Relaxed crystal structures

LiTb16P15 (Im-3m), relaxed in r2SCAN:
{"group": "Im-3m", "cell": {"a": 11.417}, "sites": [["Li", "2a", 0, 0, 0], ["Tb", "8c", 0.25, 0.25, 0.25], ["Tb", "12d", 0.25, 0, 0.5], ["Tb", "12e", 0.2646, 0, 0], ["P", "6b", 0, 0.5, 0.5], ["P", "24h", 0, 0.2487, 0.2487]]}

Tb16WP15 (Im-3m), relaxed in r2SCAN:
{"group": "Im-3m", "cell": {"a": 11.425}, "sites": [["Tb", "8c", 0.25, 0.25, 0.25], ["Tb", "12d", 0.25, 0, 0.5], ["Tb", "12e", 0.2605, 0, 0], ["W", "2a", 0, 0, 0], ["P", "6b", 0, 0.5, 0.5], ["P", "24h", 0, 0.25, 0.25]]}

LiTb16P15 (Im-3m), relaxed in PBEsol:
{"group": "Im-3m", "cell": {"a": 11.276}, "sites": [["Li", "2a", 0, 0, 0], ["Tb", "8c", 0.25, 0.25, 0.25], ["Tb", "12d", 0.25, 0, 0.5], ["Tb", "12e", 0.264, 0, 0], ["P", "6b", 0, 0.5, 0.5], ["P", "24h", 0, 0.2487, 0.2487]]}

Tb16WP15 (Im-3m), relaxed in PBEsol:
{"group": "Im-3m", "cell": {"a": 11.278}, "sites": [["Tb", "8c", 0.25, 0.25, 0.25], ["Tb", "12d", 0.25, 0, 0.5], ["Tb", "12e", 0.258, 0, 0], ["W", "2a", 0, 0, 0], ["P", "6b", 0, 0.5, 0.5], ["P", "24h", 0, 0.2504, 0.2504]]}

Tb16AlP15 (Im-3m), relaxed in PBEsol:
{"group": "Im-3m", "cell": {"a": 11.271}, "sites": [["Tb", "8c", 0.25, 0.25, 0.25], ["Tb", "12d", 0.25, 0, 0.5], ["Tb", "12e", 0.261, 0, 0], ["Al", "2a", 0, 0, 0], ["P", "6b", 0, 0.5, 0.5], ["P", "24h", 0, 0.2496, 0.2496]]}

Tb16ZnP15 (Im-3m), relaxed in r2SCAN:
{"group": "Im-3m", "cell": {"a": 11.404}, "sites": [["Tb", "8c", 0.25, 0.25, 0.25], ["Tb", "12d", 0.25, 0, 0.5], ["Tb", "12e", 0.2603, 0, 0], ["Zn", "2a", 0, 0, 0], ["P", "6b", 0, 0.5, 0.5], ["P", "24h", 0, 0.2493, 0.2493]]}

Tb16GaP15 (Im-3m), relaxed in r2SCAN:
{"group": "Im-3m", "cell": {"a": 11.412}, "sites": [["Tb", "8c", 0.25, 0.25, 0.25], ["Tb", "12d", 0.25, 0, 0.5], ["Tb", "12e", 0.2588, 0, 0], ["Ga", "2a", 0, 0, 0], ["P", "6b", 0, 0.5, 0.5], ["P", "24h", 0, 0.2497, 0.2497]]}

Tb16FeP15 (Im-3m), relaxed in r2SCAN:
{"group": "Im-3m", "cell": {"a": 11.409}, "sites": [["Tb", "8c", 0.25, 0.25, 0.25], ["Tb", "12d", 0.25, 0, 0.5], ["Tb", "12e", 0.2621, 0, 0], ["Fe", "2a", 0, 0, 0], ["P", "6b", 0, 0.5, 0.5], ["P", "24h", 0, 0.2489, 0.2489]]}

Tb16FeP15 (Im-3m), relaxed in PBEsol:
{"group": "Im-3m", "cell": {"a": 11.26}, "sites": [["Tb", "8c", 0.25, 0.25, 0.25], ["Tb", "12d", 0.25, 0, 0.5], ["Tb", "12e", 0.2594, 0, 0], ["Fe", "2a", 0, 0, 0], ["P", "6b", 0, 0.5, 0.5], ["P", "24h", 0, 0.2492, 0.2492]]}

Tb16PdP15 (Im-3m), relaxed in r2SCAN:
{"group": "Im-3m", "cell": {"a": 11.4}, "sites": [["Tb", "8c", 0.25, 0.25, 0.25], ["Tb", "12d", 0.25, 0, 0.5], ["Tb", "12e", 0.2564, 0, 0], ["Pd", "2a", 0, 0, 0], ["P", "6b", 0, 0.5, 0.5], ["P", "24h", 0, 0.2494, 0.2494]]}

Tb16IrP15 (Im-3m), relaxed in r2SCAN:
{"group": "Im-3m", "cell": {"a": 11.403}, "sites": [["Tb", "8c", 0.25, 0.25, 0.25], ["Tb", "12d", 0.25, 0, 0.5], ["Tb", "12e", 0.2496, 0, 0], ["Ir", "2a", 0, 0, 0], ["P", "6b", 0, 0.5, 0.5], ["P", "24h", 0, 0.2503, 0.2503]]}
